Relaxed structures from a DFT study of W(CO)6 adsorbed on amorphous SiO2 with 4.1 OH per nm²

They can include metastable forms and reference structures, such as a clean host or a free molecule. Learned potentials proposed many of the starting structures, and made any amorphous part.

A slab (C6H12O66Si29W), relaxed in r2SCAN+rVV10 with the first 34 atoms held:
114
Lattice="12.0481 0 0 -0.1842 12.0409 0 0 0 32" pbc="T T F"
H 6.495 8.504 5
H 1.397 2.37 5.221
H 5.891 4.253 5.189
H 11.44 11.547 5.236
O 0.269 11.591 5.618
O 0.771 2.226 5.933
O 8.161 3.645 6.092
H 10.633 4.226 6.212
Si 6.606 3.958 6.436
Si 6.571 8.685 6.449
Si 0.771 0.764 6.654
O 7.192 10.182 6.744
H 2.94 4.14 6.884
Si 9.444 3.98 7.027
O 5.941 2.668 7.147
O 7.549 7.546 7.092
O 5.076 8.57 7.086
O 2.237 0.405 7.21
O 6.488 5.182 7.481
O 9.145 0.083 7.704
O 11.695 0.874 7.784
O 9.067 5.368 7.81
O 3.884 10.753 7.875
O 9.703 2.679 7.951
Si 7.654 6.183 7.968
Si 7.948 10.878 8
Si 3.326 0.06 8.346
Si 10.2 1.178 8.301
Si 4.285 9.267 8.312
O 8.806 9.659 8.647
O 2.967 8.441 8.835
O 6.863 11.426 9.101
O 5.329 9.28 9.562
O 2.308 11.819 9.685
Si 3.02 4.299 8.332
O 3.009 5.894 8.466
O 4.47 1.166 8.661
Si 5.369 2.515 8.671
O 4.391 3.751 8.986
O 1.816 3.601 9.169
O 7.314 6.422 9.532
Si 2.853 7.023 9.579
O 6.528 2.616 9.817
O 10.358 1.094 9.901
Si 9.203 9.467 10.211
O 1.414 6.79 10.299
O 11.732 3.285 10.547
O 10.693 9.987 10.482
O 4.136 7.033 10.582
Si 1.298 3.316 10.678
O 9.003 7.954 10.709
Si 7.115 11.484 10.705
O 9.048 3.18 10.76
Si 10.457 2.365 10.909
Si 4.962 8.406 10.914
O 7.973 0.855 11.037
Si 7.62 2.429 11.008
Si 7.653 7.084 10.96
Si 2.014 0.284 11.142
O 8.187 10.356 11.1
O 1.946 1.919 11.227
O 0.342 11.777 11.374
O 6.41 8.001 11.492
O 1.683 4.573 11.669
O 5.874 11.309 11.727
Si 1.174 6.126 11.764
Si 11.435 10.559 11.797
O 3.968 9.26 11.853
O 7.935 6.042 12.156
O 0.24 9.296 12.334
O 2.781 11.64 12.265
O 10.731 1.832 12.4
O 11.704 6.153 12.357
O 7.175 2.748 12.53
O 1.962 7.162 12.752
O 4.909 4.739 12.926
O 10.362 11.2 12.854
Si 3.373 10.289 12.955
Si 1.169 8.463 13.377
Si 5.968 11.259 13.379
Si 10.354 0.672 13.464
H 8.027 10.381 13.546
Si 8.225 6.444 13.715
O 9.669 7.213 13.746
O 8.809 0.942 13.846
Si 11.167 6.638 13.835
O 6.278 0.712 13.94
Si 7.437 1.832 13.874
O 2.272 9.524 13.871
O 7.129 10.225 13.864
O 4.577 10.685 13.938
C 4.546 4.572 13.994
H 6.977 8.277 14.157
O 7.061 7.335 14.37
O 0.121 7.788 14.42
O 8.376 5.083 14.596
O 11.35 0.751 14.731
O 1.045 3.333 14.779
H 11.756 4.675 14.81
O 11.077 5.359 14.843
H 9.288 4.959 14.916
H 11.741 1.597 14.959
H 7.617 3.684 15.039
O 7.319 2.759 15.173
C 2.065 3.723 15.176
W 3.81 4.368 15.91
C 3.236 6.328 15.853
O 2.917 7.425 15.872
C 4.396 2.401 16.134
O 4.657 1.312 16.338
C 5.632 4.958 16.715
O 6.617 5.27 17.191
C 3.024 4.277 17.795
O 2.565 4.243 18.84

A slab (C6H12O66Si29W), relaxed in r2SCAN+rVV10 with the first 34 atoms held:
114
Lattice="12.0481 0 0 -0.1842 12.0409 0 0 0 32" pbc="T T F"
H 6.495 8.504 5
H 1.397 2.37 5.221
H 5.891 4.253 5.189
H 11.44 11.547 5.236
O 0.269 11.591 5.618
O 0.771 2.226 5.933
O 8.161 3.645 6.092
H 10.633 4.226 6.212
Si 6.606 3.958 6.436
Si 6.571 8.685 6.449
Si 0.771 0.764 6.654
O 7.192 10.182 6.744
H 2.94 4.14 6.884
Si 9.444 3.98 7.027
O 5.941 2.668 7.147
O 7.549 7.546 7.092
O 5.076 8.57 7.086
O 2.237 0.405 7.21
O 6.488 5.182 7.481
O 9.145 0.083 7.704
O 11.695 0.874 7.784
O 9.067 5.368 7.81
O 3.884 10.753 7.875
O 9.703 2.679 7.951
Si 7.654 6.183 7.968
Si 7.948 10.878 8
Si 3.326 0.06 8.346
Si 10.2 1.178 8.301
Si 4.285 9.267 8.312
O 8.806 9.659 8.647
O 2.967 8.441 8.835
O 6.863 11.426 9.101
O 5.329 9.28 9.562
O 2.308 11.819 9.685
Si 3.018 4.297 8.333
O 3.005 5.893 8.468
O 4.47 1.167 8.661
Si 5.369 2.515 8.671
O 4.39 3.751 8.986
O 1.816 3.597 9.169
O 7.313 6.423 9.532
Si 2.852 7.023 9.58
O 6.528 2.618 9.817
O 10.358 1.092 9.901
Si 9.204 9.466 10.21
O 1.414 6.792 10.302
O 10.695 9.982 10.478
O 11.732 3.281 10.551
O 4.136 7.032 10.582
Si 1.299 3.314 10.679
O 9.002 7.953 10.71
Si 7.115 11.482 10.704
O 9.049 3.177 10.763
Si 10.457 2.361 10.911
Si 4.962 8.406 10.914
O 7.971 0.854 11.037
Si 7.62 2.428 11.008
Si 7.651 7.083 10.959
Si 2.014 0.283 11.142
O 8.19 10.356 11.1
O 1.947 1.917 11.23
O 0.341 11.775 11.372
O 6.409 8.001 11.493
O 1.682 4.571 11.669
O 5.875 11.304 11.727
Si 1.173 6.125 11.765
Si 11.438 10.555 11.794
O 3.965 9.259 11.852
O 7.931 6.038 12.154
O 0.248 9.293 12.327
O 2.779 11.638 12.267
O 10.73 1.824 12.401
O 11.703 6.151 12.358
O 7.177 2.745 12.532
O 1.961 7.157 12.757
O 4.84 4.636 12.886
O 10.364 11.191 12.852
Si 3.371 10.286 12.956
Si 1.17 8.461 13.377
Si 5.968 11.254 13.379
Si 10.353 0.662 13.463
H 8.024 10.371 13.541
Si 8.223 6.436 13.713
O 9.665 7.209 13.745
O 8.806 0.929 13.84
Si 11.164 6.638 13.834
O 6.276 0.708 13.938
Si 7.438 1.825 13.873
O 2.272 9.52 13.874
O 7.128 10.22 13.864
O 4.576 10.681 13.938
C 4.492 4.483 13.962
H 6.971 8.264 14.162
O 7.058 7.321 14.372
O 0.114 7.792 14.417
O 8.382 5.072 14.588
O 11.342 0.737 14.734
O 0.997 3.286 14.774
H 11.747 4.667 14.802
O 11.079 5.361 14.846
H 9.294 4.954 14.91
H 11.74 1.581 14.958
H 7.623 3.672 15.042
O 7.324 2.747 15.175
C 2.023 3.664 15.168
C 3.205 6.259 15.822
O 2.884 7.356 15.834
W 3.777 4.299 15.887
C 4.357 2.331 16.114
O 4.617 1.242 16.32
C 5.606 4.887 16.68
O 6.592 5.2 17.151
C 3.008 4.222 17.78
O 2.561 4.195 18.831

A slab (C6H12O66Si29W), relaxed in r2SCAN+rVV10 with the first 34 atoms held:
114
Lattice="12.0481 0 0 -0.1842 12.0409 0 0 0 32" pbc="T T F"
H 6.495 8.504 5
H 1.397 2.37 5.221
H 5.891 4.253 5.189
H 11.44 11.547 5.236
O 0.269 11.591 5.618
O 0.771 2.226 5.933
O 8.161 3.645 6.092
H 10.633 4.226 6.212
Si 6.606 3.958 6.436
Si 6.571 8.685 6.449
Si 0.771 0.764 6.654
O 7.192 10.182 6.744
H 2.94 4.14 6.884
Si 9.444 3.98 7.027
O 5.941 2.668 7.147
O 7.549 7.546 7.092
O 5.076 8.57 7.086
O 2.237 0.405 7.21
O 6.488 5.182 7.481
O 9.145 0.083 7.704
O 11.695 0.874 7.784
O 9.067 5.368 7.81
O 3.884 10.753 7.875
O 9.703 2.679 7.951
Si 7.654 6.183 7.968
Si 7.948 10.878 8
Si 3.326 0.06 8.346
Si 10.2 1.178 8.301
Si 4.285 9.267 8.312
O 8.806 9.659 8.647
O 2.967 8.441 8.835
O 6.863 11.426 9.101
O 5.329 9.28 9.562
O 2.308 11.819 9.685
Si 3.012 4.293 8.332
O 2.992 5.888 8.47
O 4.471 1.166 8.661
Si 5.367 2.517 8.67
O 4.386 3.75 8.986
O 1.809 3.581 9.157
O 7.315 6.422 9.533
Si 2.847 7.023 9.578
O 6.53 2.624 9.812
O 10.357 1.093 9.902
Si 9.2 9.469 10.212
O 1.407 6.806 10.3
O 10.688 9.991 10.486
O 11.734 3.277 10.562
O 4.135 7.029 10.576
Si 1.302 3.309 10.675
O 9 7.957 10.712
Si 7.11 11.485 10.704
O 9.05 3.175 10.775
Si 10.459 2.356 10.919
Si 4.96 8.401 10.912
O 7.967 0.856 11.031
Si 7.616 2.43 11.006
Si 7.652 7.082 10.961
Si 2.016 0.282 11.143
O 8.186 10.359 11.104
O 1.952 1.915 11.227
O 0.344 11.771 11.376
O 6.407 7.998 11.493
O 1.701 4.578 11.641
O 5.868 11.307 11.724
Si 1.177 6.122 11.757
Si 11.438 10.555 11.8
O 3.961 9.252 11.851
O 7.939 6.041 12.156
O 0.236 9.286 12.336
O 2.78 11.632 12.266
O 10.731 1.813 12.408
O 11.708 6.137 12.354
O 7.156 2.744 12.525
O 1.963 7.153 12.752
O 5.025 4.855 12.926
O 10.38 11.195 12.875
Si 3.366 10.278 12.955
Si 1.166 8.449 13.375
Si 5.955 11.257 13.376
Si 10.324 0.672 13.469
H 8.001 10.356 13.466
Si 8.226 6.437 13.717
O 9.673 7.201 13.749
O 8.765 0.906 13.811
Si 11.168 6.615 13.834
O 6.244 0.712 13.937
Si 7.411 1.824 13.865
O 2.262 9.517 13.871
O 7.127 10.232 13.856
O 4.571 10.669 13.939
C 4.63 4.653 13.978
H 6.975 8.272 14.15
O 7.067 7.333 14.373
O 0.118 7.772 14.419
O 1.128 3.461 14.453
O 8.369 5.076 14.599
H 11.704 4.605 14.735
O 11.276 0.909 14.755
O 11.075 5.332 14.835
H 9.285 4.943 14.909
H 7.615 3.668 15.042
C 2.106 3.806 14.96
O 7.326 2.74 15.172
H 11.201 0.319 15.506
C 3.259 6.355 15.838
W 3.815 4.392 15.851
O 2.941 7.453 15.883
C 4.342 2.409 16.058
O 4.563 1.311 16.264
C 5.605 4.923 16.741
O 6.586 5.206 17.246
C 2.91 4.245 17.676
O 2.379 4.176 18.686

A slab (C6H12O66Si29W), relaxed in r2SCAN+rVV10 with the first 34 atoms held:
114
Lattice="12.0481 0 0 -0.1842 12.0409 0 0 0 32" pbc="T T F"
H 6.495 8.504 5
H 1.397 2.37 5.221
H 5.891 4.253 5.189
H 11.44 11.547 5.236
O 0.269 11.591 5.618
O 0.771 2.226 5.933
O 8.161 3.645 6.092
H 10.633 4.226 6.212
Si 6.606 3.958 6.436
Si 6.571 8.685 6.449
Si 0.771 0.764 6.654
O 7.192 10.182 6.744
H 2.94 4.14 6.884
Si 9.444 3.98 7.027
O 5.941 2.668 7.147
O 7.549 7.546 7.092
O 5.076 8.57 7.086
O 2.237 0.405 7.21
O 6.488 5.182 7.481
O 9.145 0.083 7.704
O 11.695 0.874 7.784
O 9.067 5.368 7.81
O 3.884 10.753 7.875
O 9.703 2.679 7.951
Si 7.654 6.183 7.968
Si 7.948 10.878 8
Si 3.326 0.06 8.346
Si 10.2 1.178 8.301
Si 4.285 9.267 8.312
O 8.806 9.659 8.647
O 2.967 8.441 8.835
O 6.863 11.426 9.101
O 5.329 9.28 9.562
O 2.308 11.819 9.685
Si 3.013 4.294 8.332
O 2.994 5.89 8.47
O 4.47 1.166 8.661
Si 5.367 2.517 8.67
O 4.386 3.751 8.986
O 1.809 3.586 9.161
O 7.317 6.423 9.533
Si 2.849 7.023 9.58
O 6.53 2.624 9.812
O 10.36 1.095 9.902
Si 9.202 9.471 10.212
O 1.411 6.802 10.305
O 10.689 9.994 10.486
O 11.734 3.28 10.563
O 4.137 7.03 10.577
Si 1.302 3.311 10.677
O 9.003 7.958 10.71
Si 7.111 11.486 10.704
O 9.051 3.177 10.775
Si 10.46 2.359 10.918
Si 4.962 8.401 10.912
O 7.971 0.858 11.026
Si 7.617 2.431 11.005
Si 7.655 7.084 10.96
Si 2.018 0.283 11.143
O 8.187 10.36 11.104
O 1.951 1.916 11.226
O 0.349 11.769 11.38
O 6.41 7.999 11.493
O 1.702 4.575 11.65
O 5.872 11.314 11.729
Si 1.182 6.121 11.764
Si 11.441 10.554 11.801
O 3.966 9.254 11.852
O 7.946 6.045 12.156
O 0.235 9.281 12.333
O 2.788 11.638 12.264
O 10.732 1.815 12.406
O 11.716 6.139 12.366
O 7.157 2.741 12.525
O 1.971 7.155 12.756
O 10.385 11.193 12.878
O 5.067 4.899 12.971
Si 3.371 10.283 12.953
Si 1.171 8.452 13.374
Si 5.958 11.262 13.381
Si 10.328 0.672 13.467
H 8.006 10.366 13.48
Si 8.235 6.442 13.716
O 8.768 0.901 13.807
Si 11.176 6.621 13.844
O 9.681 7.208 13.75
O 6.247 0.715 13.948
Si 7.417 1.824 13.866
O 2.262 9.526 13.867
O 7.129 10.234 13.86
O 4.574 10.672 13.941
C 4.697 4.722 14.036
H 6.983 8.276 14.153
O 7.076 7.337 14.374
O 0.13 7.777 14.426
O 1.208 3.567 14.605
O 8.38 5.079 14.595
O 11.281 0.916 14.751
H 11.736 4.643 14.801
H 9.295 4.949 14.911
O 11.075 5.346 14.852
H 7.634 3.673 15.033
C 2.195 3.917 15.092
O 7.345 2.745 15.17
H 11.233 0.311 15.492
W 3.927 4.507 15.932
C 3.384 6.473 15.885
O 3.071 7.573 15.909
C 4.447 2.524 16.159
O 4.669 1.427 16.368
C 5.739 5.044 16.773
O 6.73 5.328 17.257
C 3.079 4.416 17.79
O 2.587 4.386 18.821

A slab (C6H12O66Si29W), relaxed in r2SCAN+rVV10 with the first 34 atoms held:
114
Lattice="12.0481 0 0 -0.1842 12.0409 0 0 0 32" pbc="T T F"
H 6.495 8.504 5
H 1.397 2.37 5.221
H 5.891 4.253 5.189
H 11.44 11.547 5.236
O 0.269 11.591 5.618
O 0.771 2.226 5.933
O 8.161 3.645 6.092
H 10.633 4.226 6.212
Si 6.606 3.958 6.436
Si 6.571 8.685 6.449
Si 0.771 0.764 6.654
O 7.192 10.182 6.744
H 2.94 4.14 6.884
Si 9.444 3.98 7.027
O 5.941 2.668 7.147
O 7.549 7.546 7.092
O 5.076 8.57 7.086
O 2.237 0.405 7.21
O 6.488 5.182 7.481
O 9.145 0.083 7.704
O 11.695 0.874 7.784
O 9.067 5.368 7.81
O 3.884 10.753 7.875
O 9.703 2.679 7.951
Si 7.654 6.183 7.968
Si 7.948 10.878 8
Si 3.326 0.06 8.346
Si 10.2 1.178 8.301
Si 4.285 9.267 8.312
O 8.806 9.659 8.647
O 2.967 8.441 8.835
O 6.863 11.426 9.101
O 5.329 9.28 9.562
O 2.308 11.819 9.685
Si 3.018 4.298 8.331
O 3.014 5.894 8.462
O 4.47 1.165 8.659
Si 5.366 2.514 8.668
O 4.388 3.749 8.987
O 1.811 3.599 9.158
O 7.315 6.418 9.533
Si 2.848 7.021 9.576
O 6.53 2.613 9.808
O 10.345 1.092 9.902
Si 9.195 9.468 10.216
O 1.404 6.784 10.282
O 11.721 3.285 10.527
O 10.678 9.99 10.514
O 4.13 7.033 10.583
Si 1.288 3.314 10.666
O 8.996 7.954 10.711
Si 7.107 11.489 10.704
O 9.039 3.179 10.765
Si 10.451 2.367 10.905
Si 4.961 8.403 10.911
Si 7.609 2.436 11.009
Si 7.65 7.078 10.963
Si 2.002 0.281 11.139
O 7.957 0.859 11.061
O 8.178 10.359 11.104
O 1.926 1.913 11.211
O 0.329 11.778 11.367
O 6.407 7.999 11.489
O 1.671 4.57 11.655
Si 1.163 6.122 11.75
O 5.859 11.308 11.716
Si 11.419 10.578 11.823
O 3.977 9.264 11.853
O 7.925 6.039 12.162
O 2.753 11.624 12.273
O 10.735 1.839 12.395
O 11.698 6.151 12.354
O 0.219 9.322 12.385
O 7.139 2.78 12.519
O 1.952 7.17 12.722
O 10.364 11.245 12.886
Si 3.368 10.279 12.956
O 3.932 2.469 13.4
Si 1.167 8.453 13.379
Si 5.963 11.263 13.364
Si 10.331 0.717 13.485
H 8.015 10.364 13.487
Si 8.221 6.451 13.72
O 9.679 7.194 13.732
Si 11.173 6.619 13.842
O 7.13 10.237 13.848
O 6.282 0.713 13.927
O 8.8 1.043 13.876
Si 7.395 1.88 13.871
O 2.296 9.485 13.88
O 4.568 10.706 13.939
H 7.005 8.318 14.14
O 7.084 7.378 14.362
O 0.143 7.755 14.433
C 3.765 2.226 14.503
O 8.343 5.096 14.615
O 11.307 0.803 14.773
O 11.054 5.346 14.847
H 9.25 4.951 14.938
H 7.478 3.72 15.077
O 7.198 2.787 15.175
H 11.81 4.882 15.22
H 11.193 1.542 15.374
O 0.695 3.503 16.139
O 1.573 11.287 16.089
C 2.361 0.207 16.208
C 1.707 2.96 16.283
W 3.418 1.939 16.508
C 5.129 0.792 16.74
O 6.045 0.136 16.905
C 4.517 3.642 16.855
O 5.126 4.585 17.052
C 3.058 1.793 18.517
O 2.842 1.735 19.637
